Relaxed structures from a DFT study of the aqueous equilibrium [Pb(H2O)6]²⁺ + C6H5N3 ⇌ [Pb(C6H5N3)(H2O)4]²⁺ + 2 H2O; ligand, in any protonation state: benzotriazole

They can include metastable forms and fragments. Learned potentials proposed many of the starting structures.

A dissolved species (6 C, 15 H, 3 N, 5 O and 1 Pb atoms, charge +2, singlet), relaxed in B3LYP-D4 in a continuum of water:
30
pbc="F F F"
Pb -1.528 -1.409 -0.741
C 2.011 1.279 1.02
C 3.114 2.131 0.845
C 3.403 2.484 -0.465
C 2.633 2.013 -1.565
C 1.545 1.174 -1.39
C 1.238 0.812 -0.065
N 0.254 0.012 0.458
N 0.381 -0.043 1.748
N 1.419 0.704 2.108
H 3.705 2.487 1.689
H 4.251 3.144 -0.663
H 2.915 2.325 -2.573
H 0.953 0.806 -2.229
O -1.268 -2.352 1.614
O 0.823 -2.708 -0.926
O -3.041 0.135 0.713
O -2.021 1.165 -1.695
O -3.797 -2.865 -0.196
H -2.477 1.2 -2.551
H 0.694 -3.656 -1.087
H -2.626 0.357 1.563
H -0.763 -1.683 2.12
H -3.932 -3.565 -0.855
H 1.669 0.782 3.094
H -4.578 -2.295 -0.283
H -2.946 0.936 0.164
H 1.329 -2.666 -0.098
H -1.23 1.715 -1.81
H -2.131 -2.417 2.055

A dissolved species (6 C, 13 H, 3 N, 4 O and 1 Pb atoms, charge +2, singlet), relaxed in B3LYP-D4 in a continuum of water:
27
pbc="F F F"
Pb 0.416 -1.011 -2.191
C -1.059 0.248 0.94
C -1.597 -0.946 1.456
C -2.266 -0.852 2.666
C -2.405 0.387 3.353
C -1.884 1.571 2.854
C -1.206 1.473 1.628
N -0.572 2.374 0.821
N -0.077 1.78 -0.259
N -0.354 0.513 -0.208
H -1.49 -1.891 0.923
H -2.702 -1.749 3.11
H -2.944 0.401 4.303
H -1.992 2.522 3.376
O 0.77 1.438 -2.915
O 2.27 -1.427 -4.055
O 2.632 -0.412 -1.201
O 0.958 -2.778 -0.31
H 0.822 -2.41 0.579
H 1.934 -1.266 -4.952
H 2.623 0.47 -0.792
H 0.634 1.959 -2.095
H 0.356 -3.539 -0.358
H 2.879 -1.022 -0.486
H 1.69 1.604 -3.18
H -0.451 3.379 0.947
H 3.015 -0.813 -3.954

A dissolved species (6 C, 11 H, 3 N, 3 O and 1 Pb atoms, charge +2, singlet), relaxed in B3LYP-D4 in a continuum of water:
24
pbc="F F F"
Pb -1.066 2.152 1.26
C -0.068 -1.692 -1.449
C 0.023 -3.079 -1.645
C -0.402 -3.867 -0.586
C -0.899 -3.308 0.625
C -0.988 -1.939 0.817
C -0.56 -1.128 -0.251
N -0.507 0.235 -0.398
N -0.028 0.525 -1.569
N 0.24 -0.603 -2.214
H 0.405 -3.505 -2.573
H -0.354 -4.954 -0.68
H -1.218 -3.984 1.422
H -1.368 -1.502 1.741
O 1.227 1.383 1.857
O -0.309 3.197 -0.852
O 0.118 4.36 1.939
H 0.624 -0.567 -3.159
H 1.747 1.044 1.108
H 1.755 2.112 2.227
H 0.461 3.778 -0.734
H -0.018 2.477 -1.454
H 1.05 4.387 1.664
H 0.138 4.478 2.903

A dissolved species (6 C, 9 H, 3 N, 2 O and 1 Pb atoms, charge +2, singlet), relaxed in B3LYP-D4 in a continuum of water:
21
pbc="F F F"
Pb 0.424 -2.407 2.088
C -0.881 1.008 -0.864
C -0.965 2.358 -1.242
C -0.414 3.268 -0.354
C 0.199 2.864 0.865
C 0.281 1.532 1.238
C -0.276 0.599 0.344
N -0.367 -0.769 0.386
N -0.966 -1.203 -0.682
N -1.282 -0.165 -1.439
H -1.435 2.664 -2.177
H -0.448 4.333 -0.594
H 0.616 3.631 1.521
H 0.75 1.213 2.17
O 2.43 -2.157 0.679
O -0.543 -3.803 0.302
H 0.111 -4.395 -0.108
H 2.252 -2.245 -0.274
H -0.836 -3.193 -0.41
H -1.765 -0.315 -2.326
H 3.116 -2.818 0.877

A dissolved species (6 C, 15 H, 3 N, 5 O and 1 Pb atoms, charge +2, singlet), relaxed in B3LYP-D4 in a continuum of water:
30
pbc="F F F"
Pb -1.516 -1.384 -0.799
C 2.034 1.263 1.008
C 3.143 2.11 0.848
C 3.427 2.493 -0.454
C 2.648 2.056 -1.561
C 1.554 1.221 -1.401
C 1.251 0.828 -0.083
N 0.264 0.023 0.425
N 0.398 -0.064 1.713
N 1.443 0.666 2.085
H 3.742 2.44 1.697
H 4.28 3.15 -0.641
H 2.927 2.39 -2.563
H 0.954 0.878 -2.245
O -1.347 -2.273 1.583
O 0.744 -2.813 -0.819
O -3.087 0.151 0.602
O -2.02 1.241 -1.73
O -3.575 -3.116 -0.364
H -2.473 1.299 -2.586
H 0.578 -3.735 -1.072
H -2.698 0.382 1.461
H -0.808 -1.617 2.07
H -4.271 -2.994 -1.03
H 1.699 0.718 3.072
H -4.012 -2.923 0.482
H -2.968 0.942 0.043
H 1.139 -2.867 0.066
H -1.235 1.804 -1.823
H -2.217 -2.268 2.015

A dissolved species (6 C, 15 H, 3 N, 5 O and 1 Pb atoms, charge +2, singlet), relaxed in B3LYP-D4 in a continuum of water:
30
pbc="F F F"
Pb -1.564 -1.353 -0.748
C 2.023 1.275 1.021
C 3.136 2.115 0.85
C 3.424 2.478 -0.457
C 2.643 2.029 -1.559
C 1.545 1.202 -1.388
C 1.239 0.83 -0.066
N 0.248 0.034 0.453
N 0.381 -0.036 1.742
N 1.429 0.694 2.105
H 3.735 2.454 1.696
H 4.279 3.128 -0.652
H 2.925 2.348 -2.565
H 0.944 0.851 -2.228
O -1.32 -2.295 1.609
O 0.749 -2.712 -0.922
O -3.067 0.192 0.711
O -2.037 1.242 -1.685
O -3.753 -2.921 -0.187
H -2.493 1.284 -2.54
H 0.601 -3.648 -1.135
H -2.654 0.397 1.565
H -0.788 -1.64 2.106
H -3.609 -3.832 -0.489
H 1.683 0.76 3.091
H -4.535 -2.622 -0.679
H -2.962 0.999 0.174
H 1.226 -2.725 -0.076
H -1.242 1.787 -1.799
H -2.185 -2.315 2.051

A dissolved species with 12 outer waters (6 C, 37 H, 3 N, 16 O and 1 Pb atoms, charge +2, singlet), relaxed in B3LYP-D4 in a continuum of water:
63
pbc="F F F"
Pb -1.246 -1.698 -1.261
C -2.395 -0.063 1.846
C -2.444 -1.178 2.704
C -2.605 -0.915 4.055
C -2.72 0.414 4.551
C -2.676 1.522 3.716
C -2.506 1.254 2.346
N -2.379 2.038 1.238
N -2.203 1.29 0.156
N -2.217 0.034 0.491
H -2.352 -2.193 2.315
H -2.647 -1.744 4.764
H -2.847 0.563 5.626
H -2.762 2.541 4.096
O -1.009 0.675 -2.324
O 0.703 -2.545 -2.85
O 0.671 -0.852 -0.016
O -0.656 -3.691 0.348
H -0.007 -3.444 1.025
H 0.534 -2.096 -3.719
H 0.67 0.133 0.157
H -1.283 1.274 -1.601
H -0.171 -4.279 -0.287
H 0.755 -1.254 0.887
H -0.071 0.878 -2.57
H -2.335 3.079 1.139
H 1.538 -2.138 -2.523
O 0.341 -0.985 -5.057
H -0.611 -0.735 -5.016
H 0.799 -0.251 -4.597
O 0.083 3.773 -0.946
H 0.782 4.393 -1.208
H -0.258 3.413 -1.781
O 3.762 -1.175 1.834
H 4.053 -1.879 1.235
H 2.851 -1.432 2.106
O 3.678 1.286 0.589
H 3.915 1.129 -0.338
H 3.727 0.393 1.013
O 0.98 1.688 0.678
H 1.968 1.664 0.61
H 0.673 2.434 0.117
O -1.929 4.701 0.722
H -2.612 5.18 0.228
H -1.225 4.498 0.063
O 0.496 -5.045 -1.708
H 0.636 -4.229 -2.242
H 1.378 -5.43 -1.593
O 1.111 -1.593 2.531
H 0.89 -0.716 2.944
H 0.676 -2.273 3.066
O 1.525 0.881 -3.262
H 2.113 0.294 -2.729
H 2.011 1.708 -3.393
O 2.729 -1.05 -1.744
H 3.625 -1.231 -1.426
H 2.143 -0.997 -0.949
O 0.72 0.953 3.32
H -0.142 1.162 3.711
H 0.697 1.339 2.412
O -2.303 -0.21 -4.585
H -2.643 0.501 -5.149
H -1.981 0.237 -3.769

A dissolved species with 12 outer waters (6 C, 39 H, 3 N, 17 O and 1 Pb atoms, charge +2, singlet), relaxed in B3LYP-D4 in a continuum of water:
66
pbc="F F F"
Pb -0.257 -0.092 -2.217
C 2.482 3.601 -0.737
C 3.133 4.817 -1.007
C 3.434 5.063 -2.338
C 3.108 4.14 -3.372
C 2.472 2.938 -3.105
C 2.158 2.678 -1.757
N 1.528 1.618 -1.158
N 1.451 1.844 0.12
N 2.012 3.013 0.401
H 3.382 5.524 -0.214
H 3.939 5.994 -2.607
H 3.373 4.392 -4.401
H 2.222 2.225 -3.892
O -0.132 -0.409 0.253
O 1.406 -2.037 -2.188
O -1.864 1.815 -1.283
O -1.098 3.924 -2.862
O -2.083 -1.828 -1.845
H -1.336 4.808 -2.541
H 0.913 -2.88 -2.359
H -1.713 2.057 -0.336
H 0.288 0.412 0.591
H -2.841 -1.311 -1.491
H 2.027 3.352 1.389
H -1.842 -2.504 -1.164
H -1.638 2.616 -1.817
H 1.751 -2.123 -1.267
H -0.129 3.94 -2.925
H -1.026 -0.469 0.699
O -0.055 -4.322 -2.578
H -0.596 -4.324 -1.753
H 0.465 -5.138 -2.545
O -3.103 -2.53 2.991
H -3.704 -2.39 3.738
H -2.238 -2.822 3.39
O -3.719 -4.486 1.151
H -4.512 -4.225 0.659
H -3.601 -3.788 1.84
O 0.622 -4.095 1.66
H 1.264 -3.427 1.304
H 1.093 -4.942 1.673
O -0.714 -3.364 3.932
H -0.175 -3.618 3.142
H -0.206 -2.667 4.374
O -2.511 -0.364 1.433
H -2.771 -1.12 2.014
H -3.166 -0.319 0.702
O 4.052 -0.411 1.244
H 4.234 -0.378 2.196
H 3.755 0.487 1.023
O 2.004 3.866 3.035
H 1.162 4.27 3.302
H 2.138 3.142 3.668
O 1.989 -2.097 0.499
H 1.205 -1.499 0.531
H 2.744 -1.547 0.813
O -1.41 -3.908 -0.222
H -2.248 -4.189 0.22
H -0.707 -3.97 0.465
O -3.888 0.03 -0.923
H -4.799 0.246 -1.168
H -3.329 0.803 -1.176
O -1.675 2.287 1.432
H -0.751 2.317 1.724
H -1.974 1.374 1.64

A dissolved species with 12 outer waters (6 C, 41 H, 3 N, 18 O and 1 Pb atoms, charge +2, singlet), relaxed in B3LYP-D4 in a continuum of water:
69
pbc="F F F"
Pb -0.224 -0.745 0.034
C 3.715 1.793 1.267
C 4.956 2.379 0.961
C 5.352 2.305 -0.365
C 4.553 1.674 -1.359
C 3.331 1.095 -1.057
C 2.916 1.162 0.287
N 1.784 0.713 0.919
N 1.855 1.02 2.18
N 2.992 1.665 2.416
H 5.566 2.863 1.725
H 6.308 2.744 -0.661
H 4.919 1.648 -2.388
H 2.716 0.613 -1.815
O 0.412 -1.937 2.384
O 2.003 -1.959 -0.657
O -1.223 1.771 0.601
O 0.054 0.615 -2.219
O -3.07 -1.045 0.869
H -0.88 0.666 -2.547
H 1.961 -1.949 -1.639
H -1.079 1.803 1.578
H 1.099 -1.41 2.823
H -3.36 -1.819 0.336
H 3.215 1.988 3.384
H -3.404 -0.247 0.398
H -0.571 2.366 0.173
H 1.87 -2.881 -0.364
H 0.291 1.526 -1.93
H -0.43 -1.729 2.865
O -0.908 -3.398 -0.737
H -0.644 -3.458 -1.69
H -0.227 -3.869 -0.21
O -1.969 -1.069 3.309
H -2.482 -1.09 2.458
H -2.546 -1.442 3.991
O -3.595 1.258 -0.534
H -4.326 1.902 -0.385
H -2.787 1.624 -0.095
O 3.59 2.54 4.979
H 3.768 1.821 5.607
H 2.873 3.05 5.389
O -2.565 0.603 -2.928
H -2.868 1.195 -3.633
H -3.032 0.9 -2.1
O -3.554 -3.176 -0.801
H -2.604 -3.451 -0.707
H -4.089 -3.961 -0.612
O 1.15 -4.153 0.919
H 1.387 -4.971 1.38
H 0.921 -3.494 1.614
O 1.512 -1.393 -3.313
H 1.063 -0.556 -3.039
H 2.139 -1.154 -4.011
O -0.502 -3.306 -3.423
H 0.195 -2.618 -3.504
H -1.363 -2.83 -3.505
O -0.759 1.449 3.286
H -1.209 0.581 3.392
H 0.179 1.224 3.108
O 0.518 3.13 -1.101
H 1.433 3.357 -0.871
H 0.17 3.911 -1.559
O -3.002 -2.111 -3.372
H -2.886 -1.146 -3.217
H -3.312 -2.471 -2.513
O -5.718 2.993 -0.178
H -6.087 2.962 0.719
H -5.488 3.926 -0.313
